Relaxed structures: Cmcm KCuO2(010) on I-42d CuAlSe2(101)

3 cells of KCuO2(010) on 2 of CuAlSe2(101), with [001] along [010]; the film is strained by +3.1% and −4.3% in the plane and +0.4% along its normal. The learned potential PET-MAD placed the film on the substrate, for up to three pairs of terminations. DFT then relaxed up to 6 Å on each side of the interface, with the rest of the substrate held and the rest of the film rigid, and the same atoms of each slab alone.

The interface (20 Al, 44 Cu, 24 K, 48 O and 40 Se atoms), relaxed in r2SCAN+rVV10:
176
Lattice="5.5753 0 0 0 12.3435 0 0 0 61.44" pbc="T T F"
Se 3.804 1.655 6.634
Se 1.016 7.827 6.634
Cu 5.459 0.36 7.419
Cu 2.671 6.532 7.419
Cu 5.234 2.908 7.971
Cu 2.446 9.079 7.971
Se 4.31 5.214 8.259
Se 1.522 11.385 8.259
Al 2.887 1.017 8.712
Al 0.099 7.189 8.712
Se 1.459 2.843 9.473
Se 4.247 9.015 9.473
Al 2.794 4.758 10.066
Al 0.006 10.93 10.066
Se 4.179 0.419 10.683
Se 1.391 6.59 10.683
Cu 0 2.277 11.301
Cu 2.787 8.448 11.301
Se 4.17 4.128 11.93
Se 1.382 10.3 11.93
Cu 0 5.986 12.552
Cu 2.788 12.158 12.552
Se 1.394 1.677 13.184
Se 4.181 7.849 13.184
Al 2.788 3.53 13.796
Al 0 9.701 13.796
Se 1.405 5.387 14.417
Se 4.193 11.559 14.417
Al 0 1.073 15.039
Al 2.788 7.245 15.039
Se 4.181 2.926 15.651
Se 1.394 9.098 15.651
Cu 0 4.789 16.283
Cu 2.788 10.961 16.283
Se 1.382 0.475 16.904
Se 4.17 6.646 16.904
Cu 2.788 2.333 17.526
Cu 0 8.504 17.526
Se 1.394 4.195 18.158
Se 4.181 10.367 18.158
Al 2.788 6.048 18.77
Al 0 12.22 18.77
Se 4.193 1.734 19.391
Se 1.405 7.906 19.391
Al 0 3.592 20.013
Al 2.788 9.763 20.013
Se 4.181 5.444 20.625
Se 1.394 11.616 20.625
Cu 2.788 1.135 21.257
Cu 0 7.307 21.257
Se 1.382 2.993 21.878
Se 4.17 9.165 21.878
Cu 2.788 4.851 22.5
Cu 0 11.023 22.5
Se 4.181 0.542 23.132
Se 1.394 6.714 23.132
Al 0 2.394 23.744
Al 2.788 8.566 23.744
Se 4.193 4.252 24.366
Se 1.405 10.424 24.366
Al 0 6.11 24.987
Al 2.788 12.282 24.987
Se 1.417 1.795 25.576
Se 4.198 7.974 25.596
Cu 2.753 3.666 26.339
Cu 5.572 9.845 26.311
Se 1.396 5.598 26.857
Se 4.195 11.756 26.865
Cu 0.243 1.186 27.593
Cu 2.982 7.362 27.599
Se 4.342 3.044 27.998
Se 1.511 9.232 28.054
Al 0 5.003 28.75
Al 2.836 11.17 28.782
Al 2.222 2.64 28.958
Al 5.085 8.812 29.231
Se 1.387 0.522 29.578
Se 4.14 6.705 29.585
Se 1.457 4.265 30.406
Se 4.196 10.468 30.557
K 1.451 10.364 32.875
K 1.366 2.091 32.972
K 1.468 6.259 33.005
O 0.062 0.013 33.99
O 2.78 0.032 33.988
O 0.067 4.183 34.012
O 2.782 4.161 34.009
O 0.084 8.344 33.977
O 2.799 8.347 33.982
Cu 4.209 0.02 35.138
Cu 4.229 8.32 35.129
Cu 1.422 0.016 35.221
Cu 1.425 4.16 35.242
Cu 4.212 4.16 35.158
Cu 1.441 8.331 35.214
O 2.85 0.024 36.373
O 5.57 0.021 36.374
O 2.854 4.148 36.394
O 5.571 4.153 36.394
O 0.012 8.293 36.366
O 2.869 8.293 36.366
K 4.219 6.228 37.547
K 4.215 2.084 37.553
K 4.218 10.329 37.564
K 1.429 0.026 38.615
K 1.429 4.14 38.615
K 1.429 8.255 38.615
O 0.064 2.091 39.787
O 2.797 2.074 39.787
O 0.064 6.205 39.787
O 2.797 6.189 39.787
O 0.064 10.32 39.787
O 2.797 10.303 39.787
Cu 1.431 2.084 41.023
Cu 4.218 2.083 40.96
Cu 1.431 6.199 41.023
Cu 4.218 6.198 40.96
Cu 1.431 10.313 41.023
Cu 4.218 10.312 40.96
O 0.01 2.067 42.196
O 2.852 2.084 42.196
O 0.01 6.181 42.196
O 2.852 6.198 42.196
O 0.01 10.296 42.196
O 2.852 10.313 42.196
K 4.217 0.022 43.37
K 4.217 4.136 43.37
K 4.217 8.251 43.37
K 1.429 2.083 44.436
K 1.429 6.197 44.436
K 1.429 10.312 44.436
O 0.064 0.034 45.608
O 2.797 0.017 45.608
O 0.064 4.148 45.608
O 2.797 4.131 45.608
O 2.797 8.246 45.608
O 0.064 8.263 45.608
Cu 1.431 0.027 46.844
Cu 4.218 0.026 46.781
Cu 1.431 4.142 46.844
Cu 4.218 4.141 46.781
Cu 1.431 8.256 46.844
Cu 4.218 8.255 46.781
O 0.01 0.01 48.017
O 2.852 0.026 48.017
O 0.01 4.124 48.017
O 2.852 4.141 48.017
O 0.01 8.239 48.017
O 2.852 8.256 48.017
K 4.217 2.079 49.192
K 4.217 6.193 49.192
K 4.217 10.308 49.192
K 1.434 0.019 50.246
K 1.434 4.133 50.246
K 1.434 8.248 50.246
O 0.07 2.075 51.416
O 2.788 2.075 51.417
O 0.07 6.19 51.416
O 2.788 6.19 51.417
O 0.07 10.304 51.416
O 2.788 10.304 51.417
Cu 4.217 2.074 52.57
Cu 4.217 6.189 52.57
Cu 4.217 10.303 52.57
Cu 1.429 2.077 52.655
Cu 1.429 6.191 52.655
Cu 1.429 10.306 52.655
O 0.001 2.068 53.808
O 2.857 2.067 53.807
O 0.001 6.182 53.808
O 2.857 6.181 53.807
O 0.001 10.297 53.808
O 2.857 10.296 53.807
K 4.214 0.013 54.82
K 4.214 4.128 54.82
K 4.214 8.242 54.82

The strained slab of Cmcm KCuO2(010) alone (24 Cu, 24 K and 48 O atoms), relaxed in r2SCAN+rVV10:
96
Lattice="5.5753 0 0 0 12.3435 0 0 0 35.84" pbc="T T F"
K 1.431 2.057 7.002
K 1.431 6.172 7.002
K 1.431 10.286 7.002
O 2.793 -0.001 8.016
O 0.074 4.112 8.016
O 2.793 4.114 8.016
O 0.074 8.227 8.016
O 2.793 8.229 8.016
O 0.074 12.341 8.016
Cu 4.221 0.003 9.168
Cu 4.221 4.117 9.168
Cu 4.221 8.232 9.168
Cu 1.433 0.001 9.252
Cu 1.433 4.116 9.252
Cu 1.433 8.23 9.252
O 0.006 4.112 10.406
O 2.861 4.112 10.406
O 0.006 8.226 10.406
O 2.861 8.227 10.406
O 0.006 12.341 10.406
O 2.861 12.341 10.406
K 4.222 2.057 11.575
K 4.222 6.172 11.575
K 4.222 10.287 11.575
K 1.433 0.003 12.633
K 1.433 4.118 12.633
K 1.433 8.232 12.633
O 0.068 2.068 13.805
O 2.802 2.052 13.805
O 0.068 6.183 13.805
O 2.802 6.166 13.805
O 0.068 10.297 13.805
O 2.802 10.281 13.805
Cu 1.435 2.062 15.041
Cu 4.222 2.061 14.978
Cu 1.435 6.177 15.041
Cu 4.222 6.175 14.978
Cu 1.435 10.291 15.041
Cu 4.222 10.29 14.978
O 0.014 2.045 16.214
O 2.856 2.061 16.214
O 0.014 6.159 16.214
O 2.856 6.176 16.214
O 0.014 10.274 16.214
O 2.856 10.29 16.214
K 4.221 -0.001 17.389
K 4.221 4.114 17.389
K 4.221 8.228 17.389
K 1.433 2.06 18.454
K 1.433 6.175 18.454
K 1.433 10.289 18.454
O 0.068 0.011 19.626
O 0.068 4.126 19.626
O 2.802 4.109 19.626
O 0.068 8.24 19.626
O 2.802 8.223 19.626
O 2.802 12.338 19.626
Cu 4.222 0.004 20.799
Cu 4.222 4.118 20.799
Cu 4.222 8.233 20.799
Cu 1.435 0.005 20.863
Cu 1.435 4.119 20.863
Cu 1.435 8.234 20.863
O 2.856 0.004 22.035
O 0.014 4.102 22.035
O 2.856 4.119 22.035
O 0.014 8.216 22.035
O 2.856 8.233 22.035
O 0.014 12.331 22.035
K 4.221 2.057 23.21
K 4.221 6.171 23.21
K 4.221 10.286 23.21
K 1.438 4.111 24.264
K 1.438 8.225 24.264
K 1.438 12.34 24.264
O 0.074 2.053 25.434
O 2.793 2.053 25.435
O 0.074 6.167 25.434
O 2.793 6.167 25.435
O 0.074 10.282 25.434
O 2.793 10.282 25.435
Cu 4.221 2.052 26.588
Cu 4.221 6.166 26.588
Cu 4.221 10.281 26.588
Cu 1.433 2.054 26.673
Cu 1.433 6.169 26.673
Cu 1.433 10.284 26.673
O 0.006 2.045 27.826
O 2.861 2.045 27.825
O 0.006 6.16 27.826
O 2.861 6.159 27.825
O 0.006 10.274 27.826
O 2.861 10.274 27.825
K 4.219 4.105 28.838
K 4.219 8.22 28.838
K 4.219 12.334 28.838

The interface (20 Al, 44 Cu, 24 K, 48 O and 40 Se atoms), relaxed in r2SCAN+rVV10:
176
Lattice="5.5753 0 0 0 12.3435 0 0 0 61.44" pbc="T T F"
Se 4.197 5.327 6.643
Se 1.409 11.499 6.643
Se 1.351 2.928 7.603
Se 4.138 9.099 7.603
Al 2.342 0.839 7.89
Al 5.13 7.01 7.89
Al 2.795 4.652 8.39
Al 0.007 10.823 8.39
Se 4.282 0.416 9.145
Se 1.495 6.588 9.145
Cu 0.175 2.303 9.585
Cu 2.963 8.474 9.585
Se 4.17 4.068 10.299
Se 1.383 10.24 10.299
Cu 5.533 5.962 10.875
Cu 2.746 12.133 10.875
Se 1.403 1.677 11.571
Se 4.191 7.849 11.571
Al 2.788 3.53 12.167
Al 0 9.701 12.167
Se 1.405 5.387 12.789
Se 4.193 11.559 12.789
Al 0 1.073 13.411
Al 2.788 7.245 13.411
Se 4.181 2.926 14.022
Se 1.394 9.098 14.022
Cu 0 4.789 14.654
Cu 2.788 10.961 14.654
Se 1.382 0.475 15.276
Se 4.17 6.646 15.276
Cu 2.788 2.333 15.898
Cu 0 8.504 15.898
Se 1.394 4.195 16.53
Se 4.181 10.367 16.53
Al 2.788 6.048 17.141
Al 0 12.22 17.141
Se 4.193 1.734 17.763
Se 1.405 7.906 17.763
Al 0 3.592 18.385
Al 2.788 9.763 18.385
Se 4.181 5.444 18.997
Se 1.394 11.616 18.997
Cu 2.788 1.135 19.628
Cu 0 7.307 19.628
Se 1.382 2.993 20.25
Se 4.17 9.165 20.25
Cu 2.788 4.851 20.872
Cu 0 11.023 20.872
Se 4.181 0.542 21.504
Se 1.394 6.714 21.504
Al 0 2.394 22.116
Al 2.788 8.566 22.116
Se 4.193 4.252 22.737
Se 1.405 10.424 22.737
Al 0 6.11 23.359
Al 2.788 12.282 23.359
Se 1.394 1.791 23.971
Se 4.181 7.962 23.971
Cu 2.788 3.654 24.603
Cu 0 9.825 24.603
Se 1.382 5.511 25.224
Se 4.17 11.683 25.224
Cu 2.784 7.364 25.845
Cu 0.008 1.193 25.863
Se 4.173 3.045 26.487
Se 1.402 9.232 26.459
Al 0.019 4.87 27.086
Al 2.801 11.065 27.094
Se 1.457 0.629 27.706
Se 4.253 6.788 27.654
Al 0.09 8.622 28.392
Al 2.914 2.428 28.472
Se 1.515 4.388 28.924
Se 4.305 10.575 28.916
Cu 5.251 0.543 29.22
Cu 2.49 6.669 29.162
Cu 2.732 9.21 29.817
Cu 5.432 3.154 29.862
Se 1.004 7.923 30.441
Se 3.81 1.782 30.563
K 1.109 1.588 32.901
K 1.106 5.66 32.941
K 1.085 9.857 33.092
O 2.463 3.612 33.944
O 5.322 3.611 33.942
O 2.459 7.721 33.965
O 5.318 7.715 33.967
O 2.461 11.948 33.981
O 5.317 11.956 33.981
Cu 3.892 3.617 35.096
Cu 3.888 7.722 35.118
Cu 3.889 11.928 35.132
Cu 1.104 3.614 35.181
Cu 1.101 7.714 35.204
Cu 1.101 11.942 35.219
O 2.532 3.626 36.334
O 5.252 3.626 36.333
O 2.53 7.732 36.355
O 5.248 7.731 36.355
O 2.53 11.898 36.368
O 5.248 11.899 36.368
K 3.891 1.601 37.547
K 3.891 5.675 37.529
K 3.89 9.811 37.52
K 1.103 3.642 38.591
K 1.103 7.757 38.591
K 1.103 11.871 38.591
O 2.471 1.576 39.763
O 5.312 1.593 39.763
O 2.471 5.691 39.763
O 5.312 5.708 39.763
O 2.471 9.805 39.763
O 5.312 9.822 39.763
Cu 3.891 1.586 40.936
Cu 3.891 5.7 40.936
Cu 3.891 9.815 40.936
Cu 1.104 1.587 40.999
Cu 1.104 5.701 40.999
Cu 1.104 9.816 40.999
O 2.525 1.586 42.172
O 5.258 1.569 42.172
O 2.525 5.701 42.172
O 5.258 5.684 42.172
O 2.525 9.815 42.172
O 5.258 9.798 42.172
K 3.89 3.638 43.346
K 3.89 7.753 43.346
K 3.89 11.867 43.346
K 1.103 1.585 44.412
K 1.103 5.7 44.412
K 1.103 9.814 44.412
O 2.471 3.634 45.584
O 5.312 3.65 45.584
O 2.471 7.748 45.584
O 5.312 7.765 45.584
O 2.471 11.863 45.584
O 5.312 11.879 45.584
Cu 1.104 3.644 46.82
Cu 3.891 3.643 46.757
Cu 1.104 7.758 46.82
Cu 3.891 7.757 46.757
Cu 1.104 11.873 46.82
Cu 3.891 11.872 46.757
O 2.525 3.643 47.993
O 5.258 3.626 47.993
O 5.258 7.741 47.993
O 2.525 7.758 47.993
O 2.525 11.872 47.993
O 5.258 11.855 47.993
K 3.89 1.581 49.167
K 3.89 5.696 49.167
K 3.89 9.81 49.167
K 1.107 3.636 50.222
K 1.107 7.75 50.222
K 1.107 11.865 50.222
O 2.462 1.577 51.393
O 5.319 1.578 51.392
O 2.462 5.692 51.393
O 5.319 5.692 51.392
O 2.462 9.806 51.393
O 5.319 9.807 51.392
Cu 3.89 1.576 52.545
Cu 3.89 5.691 52.545
Cu 3.89 9.805 52.545
Cu 1.102 1.579 52.631
Cu 1.102 5.694 52.631
Cu 1.102 9.808 52.631
O 2.53 1.569 53.783
O 5.25 1.57 53.784
O 2.53 5.684 53.783
O 5.25 5.684 53.784
O 2.53 9.798 53.783
O 5.25 9.799 53.784
K 3.888 3.63 54.796
K 3.888 7.744 54.796
K 3.888 11.859 54.796
